Relaxed crystal structures

In3CrF6 (R-3), relaxed in r2SCAN:
{"group": "R-3", "cell": {"a": 8.912, "c": 14.354}, "sites": [["In", "18f", 0.0292, 0.2395, 0.2503], ["Cr", "3a", 0, 0, 0], ["Cr", "3b", 0, 0, 0.5], ["F", "18f", 0.0896, 0.2068, 0.5737], ["F", "18f", 0.099, 0.8952, 0.9224]]}

Ho3VO6 (R-3), relaxed in r2SCAN:
{"group": "R-3", "cell": {"a": 9.325, "c": 10.612}, "sites": [["Ho", "18f", 0.0429, 0.268, 0.2013], ["V", "3a", 0, 0, 0], ["V", "3b", 0, 0, 0.5], ["O", "18f", 0.028, 0.185, 0.8845], ["O", "18f", 0.0277, 0.2044, 0.4024]]}
